Relaxed structures from a DFT study of a vacancy of Mo in free-standing monolayer MoS2 (2H) under 2% biaxial tension

They can include metastable forms and reference structures, such as a clean host or a free molecule. Learned potentials proposed many of the starting structures, and made any amorphous part.

A slab (Mo35S72, charge +2, net moment 2 μB), relaxed in r2SCAN+rVV10:
107
Lattice="19.4144 0 0 -9.7072 16.8134 0 0 0 19" pbc="T T F"
S 3.308 1.909 7.949
S -1.655 4.746 7.932
S 1.649 4.744 7.936
S -6.425 13.007 7.932
S 6.411 13.018 7.948
S -4.773 15.869 7.937
S 4.775 15.855 7.948
S 6.516 1.88 7.962
S 9.714 1.871 7.957
S 12.911 1.874 7.959
S 16.116 1.876 7.958
S 4.886 4.703 7.962
S 8.102 4.678 7.96
S 11.319 4.675 7.96
S 14.535 4.691 7.963
S -3.248 7.497 7.954
S -0.002 7.483 7.97
S 3.245 7.499 7.955
S 6.477 7.476 7.958
S 9.708 7.465 7.959
S 12.937 7.47 7.958
S 8.077 10.244 7.959
S 11.33 10.244 7.964
S -4.838 10.252 7.953
S -1.618 10.274 7.958
S 1.609 10.274 7.958
S 4.836 10.259 7.955
S 9.683 13.018 7.957
S -3.227 13.069 7.97
S -0.004 13.069 7.958
S 3.209 13.061 7.959
S -1.589 15.874 7.955
S 1.598 15.872 7.956
S 8.01 15.828 8.113
S -0.018 1.721 8.464
S -8.221 15.939 8.462
Mo 3.461 0.046 9.499
Mo 6.525 0.001 9.5
Mo 9.711 0.001 9.5
Mo 12.899 0 9.5
Mo 4.9 2.829 9.5
Mo 8.114 2.81 9.5
Mo 11.313 2.808 9.5
Mo 14.519 2.814 9.5
Mo 1.769 2.973 9.499
Mo 17.63 2.979 9.5
Mo -3.262 5.649 9.5
Mo -0.002 5.606 9.5
Mo 3.263 5.649 9.5
Mo 6.49 5.621 9.5
Mo 9.71 5.606 9.5
Mo 12.929 5.614 9.5
Mo -1.628 8.415 9.5
Mo 1.622 8.416 9.5
Mo 4.855 8.408 9.5
Mo 8.089 8.393 9.5
Mo 11.325 8.391 9.5
Mo 14.557 8.405 9.5
Mo -6.444 11.165 9.5
Mo -3.233 11.195 9.5
Mo -0.005 11.205 9.5
Mo 3.223 11.197 9.5
Mo 6.447 11.168 9.5
Mo 9.695 11.167 9.5
Mo 11.391 13.78 9.499
Mo 8.001 13.892 9.499
Mo -4.852 14.008 9.5
Mo -1.606 14.009 9.5
Mo 1.603 14.005 9.5
Mo 4.818 13.989 9.5
Mo 6.323 16.797 9.5
S -0.017 1.722 10.536
S -8.222 15.94 10.534
S 8.011 15.829 10.884
S 3.308 1.909 11.049
S 6.516 1.88 11.037
S 9.713 1.871 11.042
S 12.911 1.874 11.041
S 16.116 1.876 11.042
S 4.886 4.703 11.037
S 8.102 4.678 11.039
S 11.319 4.675 11.04
S 14.535 4.691 11.037
S -3.248 7.497 11.046
S -0.002 7.483 11.029
S 3.245 7.499 11.044
S 6.477 7.476 11.042
S 9.708 7.465 11.04
S 12.937 7.47 11.042
S 8.077 10.244 11.041
S 11.33 10.244 11.036
S -4.839 10.252 11.046
S -1.618 10.274 11.042
S 1.609 10.274 11.041
S 4.836 10.259 11.044
S 9.683 13.019 11.042
S -3.227 13.069 11.029
S -0.004 13.069 11.041
S 3.209 13.061 11.04
S -1.589 15.874 11.044
S 1.598 15.872 11.044
S -1.655 4.746 11.068
S 1.649 4.743 11.063
S -6.425 13.008 11.067
S 6.411 13.018 11.052
S -4.773 15.869 11.062
S 4.775 15.855 11.052

A slab (Mo35S72, charge +2, net moment 4 μB), relaxed in r2SCAN+rVV10:
107
Lattice="19.4144 0 0 -9.7072 16.8134 0 0 0 19" pbc="T T F"
S 3.307 1.909 7.949
S -1.653 4.747 7.928
S 1.649 4.742 7.938
S -6.422 13.007 7.928
S 6.41 13.02 7.945
S -4.776 15.87 7.937
S 4.774 15.855 7.945
S 6.515 1.88 7.963
S 9.714 1.871 7.958
S 12.912 1.874 7.96
S 16.117 1.872 7.96
S 4.886 4.702 7.963
S 8.103 4.678 7.961
S 11.319 4.675 7.96
S 14.537 4.691 7.963
S -3.247 7.497 7.954
S -0.002 7.483 7.971
S 3.246 7.499 7.956
S 6.477 7.476 7.958
S 9.708 7.465 7.96
S 12.939 7.47 7.958
S 8.08 10.245 7.96
S 11.331 10.244 7.963
S -4.838 10.252 7.954
S -1.617 10.275 7.958
S 1.61 10.275 7.959
S 4.838 10.26 7.956
S 9.68 13.021 7.959
S -3.227 13.07 7.971
S -0.004 13.07 7.959
S 3.21 13.062 7.961
S -1.59 15.875 7.956
S 1.598 15.873 7.956
S 8.005 15.83 8.11
S -0.02 1.721 8.463
S -8.227 15.935 8.462
Mo 3.456 0.047 9.499
Mo 6.523 0.002 9.5
Mo 9.711 0.001 9.501
Mo 4.899 2.828 9.5
Mo 8.114 2.809 9.5
Mo 11.313 2.808 9.501
Mo 14.52 2.815 9.5
Mo 1.769 2.97 9.5
Mo 17.634 2.984 9.5
Mo -3.259 5.649 9.5
Mo -0.002 5.606 9.5
Mo 3.263 5.648 9.5
Mo 6.49 5.621 9.5
Mo 9.711 5.606 9.5
Mo 12.931 5.613 9.5
Mo -1.627 8.416 9.5
Mo 1.623 8.417 9.5
Mo 4.857 8.409 9.5
Mo 8.089 8.393 9.5
Mo 11.327 8.391 9.5
Mo 14.558 8.405 9.5
Mo -6.444 11.166 9.5
Mo -3.232 11.196 9.5
Mo -0.004 11.206 9.5
Mo 3.224 11.197 9.5
Mo 6.448 11.171 9.5
Mo 9.698 11.166 9.5
Mo 11.402 13.779 9.499
Mo 7.996 13.886 9.5
Mo -4.853 14.008 9.5
Mo -1.606 14.01 9.5
Mo 1.602 14.006 9.501
Mo 4.82 13.991 9.5
Mo 3.192 16.812 9.5
Mo 6.317 16.795 9.5
S -0.02 1.72 10.536
S -8.228 15.935 10.534
S 8.005 15.83 10.889
S 6.515 1.88 11.038
S 9.713 1.871 11.043
S 12.912 1.874 11.041
S 16.118 1.872 11.041
S 4.886 4.702 11.038
S 8.103 4.678 11.04
S 11.32 4.675 11.041
S 14.537 4.691 11.037
S -3.247 7.497 11.046
S -0.002 7.483 11.03
S 3.246 7.499 11.045
S 6.477 7.476 11.043
S 9.708 7.465 11.041
S 12.939 7.47 11.042
S 8.08 10.245 11.041
S 11.331 10.244 11.037
S -4.838 10.253 11.046
S -1.617 10.275 11.042
S 1.61 10.274 11.042
S 4.838 10.26 11.045
S 9.68 13.022 11.04
S -3.227 13.07 11.03
S -0.004 13.07 11.042
S 3.211 13.062 11.04
S -1.59 15.875 11.045
S 1.598 15.873 11.045
S 3.306 1.909 11.05
S -1.653 4.747 11.072
S 1.649 4.741 11.062
S -6.423 13.008 11.072
S 6.411 13.02 11.055
S -4.776 15.87 11.062
S 4.774 15.855 11.056

A slab (Mo35S72, charge +2, net moment 2 μB), relaxed in r2SCAN+rVV10:
107
Lattice="19.4144 0 0 -9.7072 16.8134 0 0 0 19" pbc="T T F"
S -6.452 13.042 7.94
S -4.812 15.877 7.943
S 16.223 1.841 7.979
S 3.25 1.9 7.964
S 6.495 1.874 7.967
S 9.724 1.868 7.963
S 12.959 1.866 7.962
S 0.009 2.014 8
S -1.619 4.737 7.952
S 1.636 4.745 7.956
S 4.873 4.685 7.962
S 8.104 4.668 7.964
S 11.338 4.663 7.964
S 14.571 4.657 7.962
S -3.237 7.482 7.962
S -0.001 7.503 7.958
S 3.241 7.492 7.959
S 6.479 7.468 7.963
S 9.717 7.46 7.963
S 12.95 7.458 7.963
S -4.846 10.259 7.959
S -1.625 10.282 7.961
S 1.606 10.279 7.961
S 4.837 10.258 7.957
S 8.084 10.25 7.962
S 11.332 10.253 7.967
S 6.415 13.02 7.953
S 9.686 13.047 7.96
S -3.243 13.08 7.973
S -0.011 13.077 7.961
S 3.207 13.06 7.958
S 4.797 15.844 7.952
S 7.968 15.791 7.998
S -1.6 15.879 7.96
S 1.609 15.875 7.961
S -8.348 16.033 8.479
Mo 3.397 0.045 9.502
Mo 6.503 -0.001 9.5
Mo 9.713 0 9.499
Mo 4.872 2.82 9.499
Mo 8.111 2.802 9.499
Mo 11.341 2.798 9.498
Mo 14.58 2.79 9.497
Mo -1.584 2.898 9.496
Mo 1.643 2.909 9.503
Mo -3.243 5.623 9.499
Mo 3.261 5.64 9.498
Mo 6.486 5.607 9.498
Mo 9.72 5.596 9.498
Mo 12.957 5.592 9.498
Mo 0.005 5.652 9.499
Mo -1.62 8.42 9.499
Mo 1.617 8.421 9.498
Mo 4.854 8.405 9.498
Mo 8.096 8.391 9.498
Mo 11.334 8.389 9.498
Mo 14.561 8.401 9.499
Mo -6.454 11.184 9.499
Mo -3.24 11.204 9.499
Mo -0.011 11.213 9.499
Mo 3.223 11.199 9.498
Mo 6.45 11.169 9.498
Mo 9.699 11.182 9.498
Mo 8.012 13.934 9.497
Mo 11.362 13.851 9.5
Mo -4.872 14.018 9.5
Mo -1.616 14.015 9.499
Mo 1.604 14.006 9.498
Mo 4.814 13.979 9.497
Mo 6.405 16.737 9.496
Mo 3.218 16.809 9.498
S -8.337 16.025 10.541
S 16.224 1.839 11.013
S 3.253 1.901 11.039
S 6.496 1.874 11.032
S 9.724 1.869 11.034
S 12.96 1.865 11.034
S 0.012 2.012 10.997
S -1.618 4.735 11.044
S 1.637 4.748 11.043
S 4.873 4.686 11.035
S 8.104 4.669 11.033
S 11.338 4.663 11.033
S 14.571 4.656 11.034
S -3.237 7.482 11.036
S -0.001 7.503 11.04
S 3.241 7.493 11.038
S 6.479 7.468 11.033
S 9.716 7.46 11.033
S 12.949 7.458 11.034
S -4.846 10.259 11.039
S -1.624 10.282 11.037
S 1.607 10.279 11.035
S 4.838 10.258 11.038
S 8.084 10.25 11.034
S 11.331 10.252 11.03
S 6.415 13.021 11.041
S 9.685 13.046 11.037
S -3.243 13.079 11.026
S -0.01 13.077 11.036
S 3.208 13.06 11.038
S 4.799 15.845 11.041
S 7.974 15.795 10.992
S -1.599 15.879 11.039
S 1.61 15.875 11.036
S -6.452 13.04 11.06
S -4.809 15.877 11.059

A slab (Mo35S72, charge +2), relaxed in r2SCAN+rVV10:
107
Lattice="19.4144 0 0 -9.7072 16.8134 0 0 0 19" pbc="T T F"
S 8.076 10.241 7.948
S -6.437 13.034 7.931
S 6.387 12.986 7.935
S 9.712 13.04 7.909
S 3.196 13.055 7.942
S 7.97 15.737 7.935
S 1.599 15.875 7.945
S 4.807 15.856 7.937
S 16.218 1.844 7.983
S 3.231 1.895 8.018
S 6.486 1.882 7.987
S 9.721 1.873 7.961
S 12.958 1.875 7.951
S -0.032 2.01 8.018
S -1.626 4.748 7.986
S 1.616 4.706 8.002
S 4.869 4.676 7.976
S 8.102 4.666 7.969
S 11.338 4.666 7.963
S 14.575 4.662 7.977
S 12.954 7.45 7.966
S -3.235 7.475 7.978
S -0.005 7.496 7.973
S 3.234 7.488 7.969
S 6.474 7.463 7.966
S 9.714 7.454 7.962
S -4.84 10.248 7.958
S 11.332 10.238 7.954
S -1.625 10.275 7.967
S 1.6 10.275 7.963
S 4.831 10.251 7.957
S -3.241 13.079 7.974
S -0.016 13.075 7.958
S -4.812 15.889 7.961
S -1.605 15.883 7.961
S -8.319 16.042 8.452
Mo 7.997 13.969 9.401
Mo 3.397 0.045 9.524
Mo 6.506 0.005 9.513
Mo 9.712 0.001 9.496
Mo 4.858 2.818 9.531
Mo 8.114 2.803 9.508
Mo 11.341 2.799 9.497
Mo 14.577 2.791 9.503
Mo -1.585 2.884 9.489
Mo -3.247 5.624 9.528
Mo 3.268 5.64 9.51
Mo 6.485 5.607 9.508
Mo 9.719 5.596 9.503
Mo 12.952 5.59 9.508
Mo 0.002 5.659 9.529
Mo -1.622 8.419 9.515
Mo 1.614 8.423 9.51
Mo 4.851 8.406 9.503
Mo 8.093 8.391 9.497
Mo 11.335 8.382 9.496
Mo 14.561 8.4 9.508
Mo -3.24 11.203 9.502
Mo -0.014 11.215 9.502
Mo 3.218 11.202 9.495
Mo 6.455 11.161 9.495
Mo 9.695 11.194 9.472
Mo 12.954 11.174 9.488
Mo 11.366 13.847 9.471
Mo -4.875 14.022 9.499
Mo -1.616 14.016 9.501
Mo 1.603 14.006 9.49
Mo 4.805 13.98 9.476
Mo 6.415 16.742 9.517
Mo 3.211 16.81 9.477
Mo 1.606 2.901 9.603
S -8.359 16.002 10.52
S 16.218 1.843 11.023
S 6.504 1.877 11.049
S 9.73 1.867 11.039
S 12.955 1.857 11.029
S 8.107 4.67 11.043
S 11.334 4.659 11.042
S 3.244 7.501 11.048
S 6.48 7.472 11.039
S 9.716 7.462 11.036
S 12.944 7.457 11.044
S -4.852 10.26 11.042
S -1.626 10.288 11.046
S 1.607 10.288 11.042
S 4.838 10.266 11.037
S 8.091 10.257 11.028
S 11.319 10.254 11.016
S -6.462 13.036 11.037
S -3.243 13.079 11.027
S -0.006 13.081 11.037
S 3.211 13.067 11.032
S 6.439 13.059 11.003
S 9.683 13.066 10.982
S 4.78 15.844 11.02
S 7.95 15.834 10.986
S -1.59 15.879 11.045
S 1.614 15.875 11.027
S 3.268 1.877 11.091
S 0.061 2.042 11.072
S -1.622 4.72 11.068
S 4.875 4.695 11.057
S 14.561 4.652 11.054
S 1.653 4.786 11.07
S -3.243 7.489 11.06
S -0.003 7.516 11.063
S -4.803 15.869 11.066

A slab (Mo35S72, charge +2, net moment 2 μB), relaxed in r2SCAN+rVV10:
107
Lattice="19.4144 0 0 -9.7072 16.8134 0 0 0 19" pbc="T T F"
S -0.001 1.947 8.015
S 3.219 1.859 7.978
S 6.474 1.875 7.962
S 9.706 1.874 7.961
S 12.937 1.875 7.96
S 16.193 1.858 7.973
S -1.627 4.724 7.957
S 1.626 4.723 7.957
S 4.861 4.67 7.962
S 8.091 4.672 7.962
S 11.321 4.672 7.961
S 14.552 4.67 7.961
S -3.243 7.483 7.96
S -0.001 7.493 7.957
S 3.241 7.483 7.961
S 6.476 7.469 7.962
S 9.706 7.469 7.962
S 12.937 7.469 7.96
S -4.848 10.264 7.96
S -1.617 10.276 7.96
S 1.615 10.275 7.96
S 4.846 10.263 7.961
S 8.093 10.267 7.961
S 11.32 10.267 7.961
S -6.43 13.043 7.957
S 6.428 13.042 7.956
S -3.219 13.066 7.957
S -0.001 13.074 7.96
S 3.217 13.066 7.957
S 9.706 13.095 7.974
S -8.024 15.84 8.019
S 8.017 15.838 8.014
S -4.805 15.86 7.957
S -1.607 15.879 7.961
S 1.604 15.879 7.96
S 4.801 15.859 7.955
Mo 6.493 0.007 9.501
Mo 9.706 0.004 9.501
Mo 12.919 0.007 9.499
Mo 4.85 2.8 9.502
Mo 8.091 2.805 9.501
Mo 11.322 2.805 9.5
Mo 14.563 2.8 9.499
Mo -1.608 2.879 9.498
Mo 1.607 2.88 9.503
Mo -0.001 5.637 9.5
Mo 3.252 5.62 9.501
Mo 6.475 5.605 9.502
Mo 9.707 5.604 9.501
Mo 12.938 5.604 9.5
Mo 16.16 5.62 9.5
Mo -1.62 8.413 9.5
Mo 1.618 8.414 9.501
Mo 4.856 8.404 9.501
Mo 8.09 8.402 9.501
Mo 11.323 8.402 9.5
Mo 14.556 8.404 9.5
Mo -3.231 11.204 9.5
Mo -0.001 11.209 9.5
Mo 3.229 11.204 9.501
Mo 6.465 11.185 9.5
Mo 9.706 11.212 9.5
Mo 12.947 11.186 9.5
Mo -8.018 13.981 9.499
Mo -4.826 13.994 9.501
Mo -1.612 14.008 9.5
Mo 1.61 14.008 9.5
Mo 4.824 13.994 9.5
Mo 8.016 13.978 9.5
Mo -6.409 16.766 9.503
Mo 6.406 16.766 9.499
S 0.001 1.95 10.989
S 3.22 1.86 11.028
S 6.475 1.875 11.041
S 9.707 1.874 11.04
S 12.938 1.875 11.039
S 16.194 1.858 11.024
S -1.627 4.722 11.044
S 1.625 4.725 11.045
S 4.861 4.671 11.041
S 8.092 4.672 11.041
S 11.322 4.672 11.04
S 14.552 4.669 11.039
S -3.243 7.483 11.04
S -0.001 7.493 11.044
S 3.241 7.483 11.041
S 6.476 7.47 11.041
S 9.707 7.469 11.04
S 12.937 7.469 11.04
S -4.848 10.264 11.04
S -1.617 10.275 11.04
S 1.615 10.276 11.041
S 4.846 10.264 11.041
S 8.093 10.268 11.04
S 11.32 10.268 11.04
S -6.431 13.043 11.044
S 6.428 13.043 11.044
S -3.218 13.066 11.043
S -0.001 13.074 11.041
S 3.217 13.066 11.043
S 9.706 13.096 11.025
S -8.018 15.84 10.988
S 8.023 15.842 10.978
S -4.803 15.859 11.045
S -1.606 15.879 11.041
S 1.605 15.879 11.04
S 4.802 15.86 11.043

A slab (Mo35S72), relaxed in r2SCAN+rVV10:
107
Lattice="19.4144 0 0 -9.7072 16.8134 0 0 0 19" pbc="T T F"
S -6.447 13.003 7.889
S -8.025 15.843 7.897
S -4.778 15.896 7.892
S 3.247 1.903 7.955
S 6.493 1.886 7.986
S 9.728 1.873 7.998
S 12.976 1.865 8.012
S 0.03 2.019 8.019
S 14.58 4.642 8.012
S -1.614 4.719 8.018
S 4.868 4.679 8.005
S 8.103 4.671 8.005
S 11.341 4.66 8.007
S 1.64 4.761 7.996
S 12.949 7.45 7.997
S -3.235 7.479 7.992
S 0.001 7.505 7.991
S 3.243 7.494 7.999
S 6.478 7.466 8.01
S 9.712 7.457 8.003
S -4.844 10.247 7.967
S 11.32 10.245 7.982
S -1.618 10.278 7.977
S 1.61 10.278 7.99
S 4.836 10.255 7.997
S 8.087 10.255 8
S 6.402 13.012 7.991
S 9.681 13.048 7.95
S -3.227 13.071 7.952
S -0.004 13.075 7.977
S 3.206 13.058 7.989
S 7.974 15.779 8.016
S -1.59 15.884 7.969
S 1.611 15.875 7.992
S 4.812 15.851 8.016
S 16.262 1.82 8.073
Mo -8.029 13.931 9.41
Mo -4.873 14.021 9.449
Mo -6.373 16.8 9.415
Mo 4.859 2.797 9.524
Mo 8.105 2.8 9.533
Mo 11.345 2.795 9.542
Mo 1.619 2.887 9.501
Mo -3.242 5.631 9.54
Mo 3.258 5.643 9.541
Mo 6.483 5.599 9.544
Mo 9.721 5.596 9.542
Mo 12.958 5.589 9.542
Mo 0.008 5.665 9.542
Mo -4.852 8.406 9.525
Mo -1.621 8.427 9.528
Mo 1.615 8.425 9.536
Mo 4.853 8.406 9.543
Mo 8.099 8.397 9.541
Mo 11.334 8.393 9.53
Mo -6.458 11.188 9.491
Mo -3.242 11.209 9.502
Mo -0.013 11.215 9.521
Mo 3.218 11.2 9.534
Mo 6.448 11.17 9.537
Mo 9.714 11.205 9.518
Mo -1.623 14.015 9.503
Mo 1.598 14.002 9.527
Mo 4.805 13.972 9.539
Mo 8.015 13.966 9.496
Mo -3.212 16.811 9.495
Mo 0.001 16.811 9.527
Mo 3.209 16.804 9.54
Mo 14.598 2.78 9.56
Mo -1.546 2.879 9.589
Mo 6.44 16.711 9.586
S -8.732 16.249 9.756
S 3.198 1.819 11.008
S -4.851 10.281 11.048
S 11.339 10.275 11.048
S -6.475 13.097 10.995
S -3.269 13.095 11.014
S 9.73 13.132 11.003
S -4.872 15.869 10.998
S -1.622 15.872 11.05
S 16.239 1.831 11.089
S 6.479 1.854 11.052
S 9.718 1.861 11.071
S 12.961 1.857 11.083
S 0.018 2.068 11.111
S 1.64 4.727 11.069
S 4.861 4.66 11.072
S 8.102 4.661 11.077
S 11.34 4.661 11.079
S 14.578 4.659 11.083
S -1.618 4.759 11.087
S -3.239 7.498 11.071
S -0.003 7.516 11.08
S 3.237 7.495 11.082
S 6.48 7.468 11.079
S 9.721 7.466 11.075
S 12.952 7.466 11.069
S -1.634 10.296 11.056
S 1.598 10.286 11.07
S 4.835 10.263 11.08
S 8.101 10.274 11.067
S 6.432 13.028 11.065
S -0.027 13.079 11.057
S 3.197 13.057 11.078
S 4.777 15.832 11.084
S 7.924 15.76 11.109
S 1.595 15.867 11.071

A slab (Mo35S72, net moment 2 μB), relaxed in r2SCAN+rVV10:
107
Lattice="19.4144 0 0 -9.7072 16.8134 0 0 0 19" pbc="T T F"
S 0.029 2.079 7.949
S -6.456 13.05 7.946
S 7.92 15.74 7.937
S -4.823 15.881 7.948
S 16.263 1.82 7.992
S 3.236 1.909 7.972
S 6.49 1.875 7.971
S 9.727 1.868 7.965
S 12.975 1.861 7.964
S 14.584 4.648 7.966
S -1.615 4.749 7.968
S 4.874 4.685 7.965
S 8.108 4.667 7.965
S 11.346 4.659 7.966
S 1.643 4.764 7.965
S -3.237 7.49 7.963
S -0.003 7.518 7.958
S 3.24 7.502 7.959
S 6.479 7.468 7.965
S 9.719 7.458 7.965
S 12.954 7.455 7.966
S 8.085 10.249 7.962
S -4.85 10.264 7.961
S -1.628 10.289 7.961
S 1.6 10.285 7.96
S 4.83 10.256 7.958
S 11.33 10.254 7.968
S 6.399 13.004 7.959
S -3.244 13.082 7.972
S -0.018 13.079 7.961
S 3.194 13.056 7.955
S 9.675 13.055 7.963
S 4.79 15.838 7.963
S -1.608 15.882 7.961
S 1.601 15.872 7.96
S -8.373 16.045 8.476
Mo 3.373 0.047 9.506
Mo 6.495 0 9.503
Mo 9.709 -0.001 9.501
Mo 4.87 2.823 9.505
Mo 8.111 2.803 9.502
Mo 11.351 2.794 9.501
Mo 14.606 2.776 9.5
Mo -1.535 2.889 9.498
Mo 1.63 2.922 9.511
Mo -3.24 5.632 9.504
Mo 6.489 5.606 9.502
Mo 9.726 5.594 9.502
Mo 12.963 5.587 9.502
Mo 0.01 5.676 9.503
Mo 3.265 5.656 9.502
Mo -4.852 8.406 9.503
Mo -1.622 8.431 9.503
Mo 1.614 8.431 9.502
Mo 4.853 8.408 9.501
Mo 8.097 8.391 9.501
Mo 11.336 8.388 9.502
Mo -6.46 11.189 9.502
Mo -3.243 11.209 9.502
Mo -0.015 11.218 9.502
Mo 3.213 11.2 9.5
Mo 6.442 11.158 9.5
Mo 9.698 11.185 9.499
Mo 7.992 13.941 9.494
Mo 11.353 13.869 9.501
Mo -4.868 14.02 9.503
Mo -1.622 14.018 9.502
Mo 1.595 14.003 9.5
Mo 4.797 13.967 9.498
Mo 6.438 16.698 9.498
Mo 3.21 16.803 9.499
S -8.371 16.04 10.538
S 16.265 1.819 11.006
S 3.24 1.909 11.043
S 6.493 1.875 11.036
S 9.729 1.868 11.038
S 12.975 1.86 11.036
S 14.583 4.646 11.038
S -1.614 4.744 11.038
S 4.874 4.688 11.041
S 8.108 4.668 11.039
S 11.345 4.658 11.038
S 1.645 4.772 11.043
S -3.237 7.49 11.043
S -0.002 7.519 11.048
S 3.241 7.503 11.044
S 6.48 7.469 11.038
S 9.719 7.458 11.038
S 12.953 7.455 11.039
S -4.85 10.265 11.043
S -1.628 10.289 11.043
S 1.601 10.285 11.042
S 4.83 10.257 11.043
S 8.086 10.25 11.038
S 11.328 10.255 11.033
S 6.402 13.008 11.037
S -3.243 13.082 11.032
S -0.016 13.079 11.042
S 3.196 13.057 11.045
S 9.671 13.056 11.033
S 4.79 15.839 11.033
S -1.606 15.881 11.043
S 1.603 15.872 11.04
S 0.037 2.084 11.063
S -6.457 13.049 11.058
S 7.923 15.749 11.052
S -4.821 15.879 11.06

A slab (Mo35S72), relaxed in r2SCAN+rVV10:
107
Lattice="19.4144 0 0 -9.7072 16.8134 0 0 0 19" pbc="T T F"
S -6.465 13.053 7.942
S -4.83 15.885 7.942
S 16.243 1.83 7.988
S 3.255 1.899 7.963
S 6.495 1.874 7.973
S 9.729 1.867 7.967
S 12.97 1.859 7.967
S 0.049 2.042 7.958
S -1.611 4.726 7.97
S 4.873 4.691 7.966
S 8.108 4.667 7.968
S 11.344 4.659 7.968
S 14.582 4.651 7.966
S 1.647 4.758 7.964
S -3.234 7.485 7.963
S -0.001 7.511 7.958
S 3.239 7.502 7.961
S 6.479 7.469 7.969
S 9.719 7.458 7.968
S 12.954 7.454 7.967
S 8.081 10.248 7.967
S -4.848 10.264 7.961
S -1.628 10.288 7.962
S 1.601 10.285 7.963
S 4.83 10.258 7.962
S 11.332 10.251 7.973
S 6.41 13.009 7.966
S 9.689 13.045 7.965
S -3.254 13.087 7.973
S -0.016 13.079 7.962
S 3.202 13.059 7.959
S 4.81 15.845 7.972
S 7.965 15.752 7.963
S -1.605 15.88 7.961
S 1.608 15.871 7.964
S -8.395 16.056 8.472
Mo 3.37 0.06 9.499
Mo 4.87 2.824 9.502
Mo 8.114 2.802 9.504
Mo 11.35 2.794 9.504
Mo 14.599 2.78 9.503
Mo -1.549 2.857 9.502
Mo 1.626 2.897 9.5
Mo -3.237 5.626 9.502
Mo 6.489 5.605 9.505
Mo 9.725 5.594 9.505
Mo 12.963 5.587 9.504
Mo 0.012 5.666 9.502
Mo 3.264 5.655 9.503
Mo -4.849 8.405 9.502
Mo -1.62 8.427 9.502
Mo 1.613 8.428 9.503
Mo 4.851 8.408 9.505
Mo 8.097 8.391 9.505
Mo 11.337 8.385 9.504
Mo -6.455 11.192 9.502
Mo -3.245 11.209 9.501
Mo -0.016 11.218 9.502
Mo 3.215 11.202 9.504
Mo 6.442 11.159 9.504
Mo 9.697 11.184 9.503
Mo 11.34 13.864 9.5
Mo -4.885 14.029 9.5
Mo -1.623 14.019 9.501
Mo 1.6 14.003 9.503
Mo 4.807 13.971 9.504
Mo 8.012 13.957 9.503
Mo 6.458 16.726 9.504
Mo -3.213 16.808 9.501
Mo 0.004 16.81 9.503
Mo 3.216 16.804 9.503
S -8.406 16.062 10.51
S 16.244 1.831 11.018
S 3.254 1.897 11.038
S 6.494 1.873 11.032
S 9.729 1.866 11.04
S 12.971 1.859 11.04
S 0.048 2.04 11.042
S -1.61 4.726 11.034
S 4.872 4.69 11.041
S 8.108 4.666 11.042
S 11.345 4.659 11.041
S 14.583 4.651 11.04
S 1.645 4.756 11.04
S -3.233 7.485 11.042
S -0.002 7.51 11.047
S 3.238 7.502 11.046
S 6.478 7.468 11.041
S 9.72 7.458 11.042
S 12.955 7.454 11.04
S 8.082 10.249 11.042
S -4.847 10.264 11.043
S -1.629 10.288 11.041
S 1.6 10.285 11.043
S 4.829 10.258 11.047
S 11.333 10.253 11.033
S 6.411 13.01 11.042
S 9.693 13.046 11.039
S -3.255 13.088 11.028
S -0.018 13.08 11.042
S 3.201 13.06 11.048
S 7.962 15.75 11.048
S 4.809 15.845 11.036
S -1.606 15.879 11.043
S 1.608 15.871 11.042
S -6.465 13.056 11.058
S -4.832 15.885 11.057
